Relaxed structures: I4/mcm TlInSe2(100) on F-43m GaAs(111)B

2 cells of TlInSe2(100) on 8 of GaAs(111)B, with [010] along [10-1]; the film is strained by +0.8% and −1.0% in the plane and +0.2% along its normal. The learned potential PET-MAD placed the film on the substrate, for up to three pairs of terminations. DFT then relaxed up to 6 Å on each side of the interface, with the rest of the substrate held and the rest of the film rigid, and the same atoms of each slab alone.

The interface (56 As, 56 Ga, 24 In, 48 Se and 24 Tl atoms), relaxed in r2SCAN+rVV10:
208
Lattice="7.9899 0 0 0 13.8389 0 0 0 60.48" pbc="T T F"
Ga 3.992 2.481 7.268
As 1.741 3.31 7.348
Ga 2.153 5.671 7.264
Ga 5.836 5.673 7.268
Ga 7.987 9.4 7.268
As 5.736 10.229 7.348
Ga 1.841 12.592 7.268
Ga 6.148 12.59 7.264
As 7.987 0.291 7.351
As 6.244 3.308 7.35
As 0 6.915 7.411
As 3.992 7.21 7.351
As 2.249 10.227 7.35
As 3.995 13.834 7.411
Ga 0.002 0.004 9.833
Ga 1.993 3.455 9.83
Ga 5.999 3.454 9.833
Ga 3.997 6.924 9.833
Ga 2.004 10.374 9.833
Ga 5.988 10.374 9.83
Ga 3.998 -0.001 9.907
Ga 0.003 6.918 9.907
As 1.993 1.155 10.697
As 6.001 1.155 10.698
As 0.002 4.604 10.697
As 3.996 4.611 10.687
As 2.006 8.074 10.698
As 5.988 8.075 10.697
As 0.001 11.53 10.687
As 3.997 11.524 10.697
Ga 1.998 1.153 13.134
Ga 5.992 1.153 13.134
Ga 0 4.613 13.134
Ga 3.995 4.613 13.134
Ga 1.998 8.073 13.134
Ga 5.992 8.073 13.134
Ga 0 11.532 13.134
Ga 3.995 11.532 13.134
As 0 2.307 13.949
As 3.995 2.307 13.949
As 1.998 5.766 13.949
As 5.992 5.766 13.949
As 0 9.226 13.949
As 3.995 9.226 13.949
As 1.998 12.686 13.949
As 5.992 12.686 13.949
Ga 0 2.307 16.396
Ga 3.995 2.307 16.396
Ga 1.998 5.766 16.396
Ga 5.992 5.766 16.396
Ga 0 9.226 16.396
Ga 3.995 9.226 16.396
Ga 1.998 12.686 16.396
Ga 5.992 12.686 16.396
As 0 0 17.211
As 3.995 0 17.211
As 1.998 3.46 17.211
As 5.992 3.46 17.211
As 0 6.919 17.211
As 3.995 6.919 17.211
As 1.998 10.379 17.211
As 5.992 10.379 17.211
Ga 0 0 19.658
Ga 3.995 0 19.658
Ga 1.998 3.46 19.658
Ga 5.992 3.46 19.658
Ga 0 6.919 19.658
Ga 3.995 6.919 19.658
Ga 1.998 10.379 19.658
Ga 5.992 10.379 19.658
As 1.998 1.153 20.473
As 5.992 1.153 20.473
As 0 4.613 20.473
As 3.995 4.613 20.473
As 1.998 8.073 20.473
As 5.992 8.073 20.473
As 0 11.532 20.473
As 3.995 11.532 20.473
Ga 1.998 1.153 22.92
Ga 5.992 1.153 22.92
Ga 0 4.613 22.92
Ga 3.995 4.613 22.92
Ga 1.998 8.073 22.92
Ga 5.992 8.073 22.92
Ga 0 11.532 22.92
Ga 3.995 11.532 22.92
As 5.997 5.773 23.643
As 3.991 2.299 23.668
As 1.988 5.78 23.698
As 0.003 9.224 23.685
As 1.999 12.687 23.703
As 5.991 12.684 23.698
As 3.993 9.231 23.847
As 0.005 2.311 23.901
Ga 6.078 5.817 26.044
Ga 3.991 2.172 26.081
Ga 1.88 5.83 26.128
Ga 0.005 9.087 26.112
Ga 2.137 12.775 26.147
Ga 5.846 12.81 26.135
Ga 3.962 9.234 26.393
Ga 0.007 2.378 26.529
As 5.843 3.542 26.976
As 2.159 3.56 27.041
As 4.012 6.797 27.01
As 1.887 10.443 27
As 6.098 10.438 26.967
As 0 13.762 26.98
As 7.936 6.902 27.195
As 3.993 0.041 27.268
Ga 0.01 11.6 28.32
Ga 4.034 4.614 28.359
Tl 5.784 8.293 29.215
Se 1.752 1.294 30.191
Se 1.763 8.165 30.21
Se 4.438 11.565 30.175
Se 4.608 4.764 30.679
In 3.081 13.33 31.532
In 3.068 9.916 31.636
Tl 7.009 12.832 31.64
Tl 7.167 2.716 31.671
In 3.011 2.893 31.757
In 2.958 6.538 31.801
Tl 7.203 6.771 31.869
Se 4.504 1.177 33.025
Se 1.691 11.656 33.02
Se 1.609 4.687 33.066
Se 4.485 8.207 33.086
Se 0.483 1.276 34.267
Se 5.717 4.711 34.264
Se 0.512 8.183 34.3
Se 5.705 11.637 34.281
Tl 3.098 2.997 35.671
In 7.092 2.992 35.691
Tl 3.095 6.457 35.678
In 7.09 6.451 35.656
Tl 3.098 9.916 35.671
In 7.092 9.912 35.691
Tl 3.095 13.377 35.678
In 7.09 13.37 35.656
Se 5.718 1.248 37.085
Se 0.478 4.739 37.085
Se 5.718 8.167 37.085
Se 0.478 11.658 37.085
Se 1.722 1.246 38.307
Se 4.471 4.738 38.306
Se 1.722 8.165 38.307
Se 4.471 11.657 38.306
In 3.095 2.991 39.702
Tl 7.09 2.998 39.723
In 3.097 6.452 39.737
Tl 7.093 6.457 39.717
In 3.095 9.911 39.702
Tl 7.09 9.917 39.723
In 3.097 13.371 39.737
Tl 7.093 13.376 39.717
Se 4.473 1.279 41.131
Se 1.723 4.707 41.13
Se 4.473 8.199 41.131
Se 1.723 11.627 41.13
Se 0.476 1.278 42.351
Se 5.716 4.706 42.352
Se 0.476 8.197 42.351
Se 5.716 11.625 42.352
In 7.09 6.451 43.747
In 7.09 13.37 43.747
Tl 3.098 2.997 43.762
In 7.092 2.992 43.782
Tl 3.095 6.457 43.769
Tl 3.098 9.916 43.762
In 7.092 9.912 43.782
Tl 3.095 13.377 43.769
Se 5.718 1.248 45.176
Se 0.478 4.739 45.176
Se 5.718 8.167 45.176
Se 0.478 11.658 45.176
Se 1.722 1.246 46.397
Se 4.471 4.738 46.397
Se 1.722 8.165 46.397
Se 4.471 11.657 46.397
In 3.095 2.991 47.792
Tl 7.09 2.998 47.814
In 3.097 6.452 47.827
Tl 7.093 6.457 47.807
In 3.095 9.911 47.792
Tl 7.09 9.917 47.814
In 3.097 13.371 47.827
Tl 7.093 13.376 47.807
Se 4.483 1.273 49.203
Se 1.711 4.711 49.203
Se 4.483 8.193 49.203
Se 1.711 11.631 49.203
Se 0.498 1.267 50.476
Se 5.689 4.723 50.475
Se 0.498 8.186 50.476
Se 5.689 11.642 50.475
Tl 3.083 3.016 51.726
Tl 3.101 6.476 51.735
Tl 3.083 9.935 51.726
Tl 3.101 13.396 51.735
In 7.083 2.993 51.918
In 7.09 6.453 51.913
In 7.083 9.913 51.918
In 7.09 13.373 51.913
Se 5.665 1.26 53.216
Se 0.523 4.723 53.217
Se 5.665 8.179 53.216
Se 0.523 11.643 53.217

The strained slab of I4/mcm TlInSe2(100) alone (24 In, 48 Se and 24 Tl atoms), relaxed in r2SCAN+rVV10:
96
Lattice="7.9899 0 0 0 13.8389 0 0 0 36" pbc="T T F"
Se 1.688 1.365 6.554
Se 4.49 4.825 6.555
Se 1.679 8.28 6.558
Se 4.472 11.744 6.557
In 3.141 3.064 7.877
In 3.047 6.528 7.881
In 3.121 9.983 7.888
In 3.03 13.445 7.889
Tl 7.226 2.938 8.027
Tl 6.961 6.399 8.024
Tl 7.213 9.861 8.026
Tl 6.923 13.316 8.017
Se 4.498 1.305 9.319
Se 1.686 4.769 9.312
Se 4.497 8.23 9.318
Se 1.666 11.689 9.321
Se 0.468 1.344 10.551
Se 5.695 4.784 10.552
Se 0.469 8.265 10.555
Se 5.696 11.705 10.551
In 7.075 6.523 11.937
In 7.075 13.442 11.937
Tl 3.083 3.069 11.953
In 7.078 3.064 11.972
Tl 3.08 6.529 11.959
Tl 3.083 9.988 11.953
In 7.078 9.983 11.972
Tl 3.08 13.448 11.959
Se 5.703 1.319 13.366
Se 0.463 4.811 13.366
Se 5.703 8.239 13.366
Se 0.463 11.73 13.366
Se 1.707 1.318 14.588
Se 4.456 4.809 14.587
Se 1.707 8.237 14.588
Se 4.456 11.729 14.587
In 3.08 3.063 15.983
Tl 7.075 3.069 16.005
In 3.083 6.524 16.018
Tl 7.078 6.529 15.998
In 3.08 9.983 15.983
Tl 7.075 9.989 16.005
In 3.083 13.443 16.018
Tl 7.078 13.448 15.998
Se 4.458 1.351 17.412
Se 1.708 4.779 17.412
Se 4.458 8.27 17.412
Se 1.708 11.699 17.412
Se 0.461 1.35 18.632
Se 5.702 4.778 18.633
Se 0.461 8.269 18.632
Se 5.702 11.697 18.633
Tl 3.083 3.069 20.043
Tl 3.08 6.529 20.05
In 7.075 6.523 20.028
Tl 3.083 9.988 20.043
Tl 3.08 13.448 20.05
In 7.075 13.442 20.028
In 7.078 3.064 20.063
In 7.078 9.983 20.063
Se 5.703 1.319 21.457
Se 0.463 4.811 21.457
Se 5.703 8.239 21.457
Se 0.463 11.73 21.457
Se 1.707 1.318 22.678
Se 4.456 4.809 22.678
Se 1.707 8.237 22.678
Se 4.456 11.729 22.678
In 3.08 3.063 24.073
Tl 7.075 3.069 24.095
In 3.083 6.524 24.108
Tl 7.078 6.529 24.088
In 3.08 9.983 24.073
Tl 7.075 9.989 24.095
In 3.083 13.443 24.108
Tl 7.078 13.448 24.088
Se 4.469 1.345 25.484
Se 1.696 4.783 25.485
Se 4.469 8.265 25.484
Se 1.696 11.703 25.485
Se 0.484 1.339 26.757
Se 5.674 4.795 26.756
Se 0.484 8.258 26.757
Se 5.674 11.714 26.756
Tl 3.069 3.088 28.007
Tl 3.087 6.548 28.016
Tl 3.069 10.007 28.007
Tl 3.087 13.468 28.016
In 7.068 3.065 28.199
In 7.076 6.525 28.194
In 7.068 9.985 28.199
In 7.076 13.444 28.194
Se 5.651 1.331 29.497
Se 0.508 4.795 29.498
Se 5.651 8.251 29.497
Se 0.508 11.715 29.498

The interface (56 As, 56 Ga, 24 In, 48 Se and 24 Tl atoms), relaxed in r2SCAN+rVV10:
208
Lattice="7.9899 0 0 0 13.8389 0 0 0 60.48" pbc="T T F"
As 5.987 5.761 6.749
As 1.992 12.681 6.749
Ga 5.987 3.704 8.307
Ga 4.208 6.794 8.316
Ga 7.767 6.79 8.318
Ga 1.992 10.624 8.307
Ga 0.213 13.713 8.316
Ga 3.772 13.71 8.318
As 5.984 1.148 8.836
As 1.989 8.068 8.836
Ga 1.994 3.463 9.191
Ga 5.989 10.382 9.191
As 1.994 1.129 9.456
As 4.017 4.624 9.459
As 7.96 4.619 9.456
As 5.988 8.049 9.456
As 0.022 11.543 9.459
As 3.965 11.538 9.456
Ga 5.992 1.155 11.553
Ga 1.997 8.075 11.553
Ga 1.997 1.166 11.877
Ga 0.011 4.606 11.877
Ga 3.985 4.607 11.88
Ga 5.992 8.085 11.877
Ga 4.006 11.526 11.877
Ga 7.98 11.526 11.88
As 0 2.307 12.611
As 3.995 2.307 12.611
As 1.998 5.766 12.611
As 5.992 5.766 12.611
As 0 9.226 12.611
As 3.995 9.226 12.611
As 1.998 12.686 12.611
As 5.992 12.686 12.611
Ga 0 2.307 15.058
Ga 3.995 2.307 15.058
Ga 1.998 5.766 15.058
Ga 5.992 5.766 15.058
Ga 0 9.226 15.058
Ga 3.995 9.226 15.058
Ga 1.998 12.686 15.058
Ga 5.992 12.686 15.058
As 0 0 15.873
As 3.995 0 15.873
As 1.998 3.46 15.873
As 5.992 3.46 15.873
As 0 6.919 15.873
As 3.995 6.919 15.873
As 1.998 10.379 15.873
As 5.992 10.379 15.873
Ga 0 0 18.32
Ga 3.995 0 18.32
Ga 1.998 3.46 18.32
Ga 5.992 3.46 18.32
Ga 0 6.919 18.32
Ga 3.995 6.919 18.32
Ga 1.998 10.379 18.32
Ga 5.992 10.379 18.32
As 1.998 1.153 19.135
As 5.992 1.153 19.135
As 0 4.613 19.135
As 3.995 4.613 19.135
As 1.998 8.073 19.135
As 5.992 8.073 19.135
As 0 11.532 19.135
As 3.995 11.532 19.135
Ga 1.998 1.153 21.581
Ga 5.992 1.153 21.581
Ga 0 4.613 21.581
Ga 3.995 4.613 21.581
Ga 1.998 8.073 21.581
Ga 5.992 8.073 21.581
Ga 0 11.532 21.581
Ga 3.995 11.532 21.581
As 0 2.307 22.397
As 3.995 2.307 22.397
As 1.998 5.766 22.397
As 5.992 5.766 22.397
As 0 9.226 22.397
As 3.995 9.226 22.397
As 1.998 12.686 22.397
As 5.992 12.686 22.397
Ga 0.043 2.345 24.843
Ga 1.997 5.71 24.827
Ga 6.005 5.745 24.814
Ga 3.972 9.219 24.844
Ga 4.013 2.348 24.859
Ga 0.017 9.218 24.866
Ga 2.004 12.671 24.87
Ga 6.04 12.713 24.855
As 0.008 6.878 25.617
As 3.99 6.91 25.614
As 5.979 10.392 25.635
As 0.044 0.022 25.682
As 4.019 0.014 25.663
As 2.022 3.442 25.737
As 6.041 3.486 25.732
As 2.006 10.361 25.753
Ga 4.03 0.567 28.025
Ga 7.935 6.39 28.03
Ga 3.749 6.856 28.055
Ga 6.075 10.335 28.067
Ga 0.206 13.746 28.138
Ga 6.595 4.135 28.157
Ga 1.766 10.049 28.213
Ga 1.712 3.491 28.282
As 4.066 4.469 28.549
As 5.976 7.899 28.523
As 6.269 1.51 28.64
As 1.762 7.739 29.14
Se 3.971 11.041 29.215
As 7.955 11.477 29.165
As 2.075 1.109 29.254
Se 3.524 4.715 30.927
Se 6.394 8.152 30.885
Se 6.081 1.081 31.006
In 4.685 10.123 31.652
In 3.743 13.224 31.891
Tl 0.974 2.84 31.968
Tl 1.017 6.484 31.997
Tl 0.5 13.246 31.958
Tl 0.696 10.03 32.086
In 4.885 6.529 32.293
In 4.929 2.969 32.366
Se 6.065 11.625 33.213
Se 3.392 8.403 33.253
Se 6.346 4.807 33.551
Se 3.294 1.521 33.68
Se 7.427 8.274 34.648
Se 7.413 1.369 34.653
Se 2.23 4.865 34.686
Se 2.195 11.76 34.67
In 0.813 3.108 36.042
In 0.813 10.027 36.042
Tl 4.807 3.114 36.064
In 0.815 6.569 36.077
Tl 4.81 6.573 36.057
Tl 4.807 10.034 36.064
In 0.815 13.488 36.077
Tl 4.81 13.493 36.057
Se 2.19 1.396 37.471
Se 7.43 4.824 37.471
Se 2.19 8.315 37.471
Se 7.43 11.743 37.471
Se 6.183 1.395 38.692
Se 3.434 4.822 38.693
Se 6.183 8.314 38.692
Se 3.434 11.742 38.693
Tl 0.815 3.114 40.103
In 4.81 3.109 40.123
Tl 0.812 6.574 40.109
In 4.807 6.568 40.087
Tl 0.815 10.033 40.103
In 4.81 10.028 40.123
Tl 0.812 13.493 40.109
In 4.807 13.487 40.087
Se 3.435 1.364 41.517
Se 6.185 4.856 41.517
Se 3.435 8.284 41.517
Se 6.185 11.775 41.517
Se 7.429 1.363 42.738
Se 2.188 4.854 42.737
Se 7.429 8.282 42.738
Se 2.188 11.774 42.737
In 0.813 3.108 44.133
Tl 4.81 6.573 44.148
In 0.813 10.027 44.133
Tl 4.81 13.493 44.148
Tl 4.807 3.114 44.155
In 0.815 6.569 44.168
Tl 4.807 10.034 44.155
In 0.815 13.488 44.168
Se 2.19 1.396 45.562
Se 7.43 4.824 45.562
Se 2.19 8.315 45.562
Se 7.43 11.743 45.562
Se 6.183 1.395 46.783
Se 3.434 4.822 46.783
Se 6.183 8.314 46.783
Se 3.434 11.742 46.783
Tl 0.815 3.114 48.193
In 4.81 3.109 48.213
Tl 0.812 6.574 48.2
In 4.807 6.568 48.178
Tl 0.815 10.033 48.193
In 4.81 10.028 48.213
Tl 0.812 13.493 48.2
In 4.807 13.487 48.178
Se 3.423 1.368 49.59
Se 6.196 4.85 49.589
Se 3.423 8.288 49.59
Se 6.196 11.769 49.589
Se 7.401 1.38 50.861
Se 2.211 4.843 50.862
Se 7.401 8.299 50.861
Se 2.211 11.763 50.862
Tl 4.814 3.133 52.12
Tl 4.796 6.592 52.112
Tl 4.814 10.053 52.12
Tl 4.796 13.512 52.112
In 0.813 3.11 52.299
In 0.806 6.57 52.304
In 0.813 10.03 52.299
In 0.806 13.489 52.304
Se 2.235 1.38 53.603
Se 7.378 4.836 53.602
Se 2.235 8.3 53.603
Se 7.378 11.755 53.602
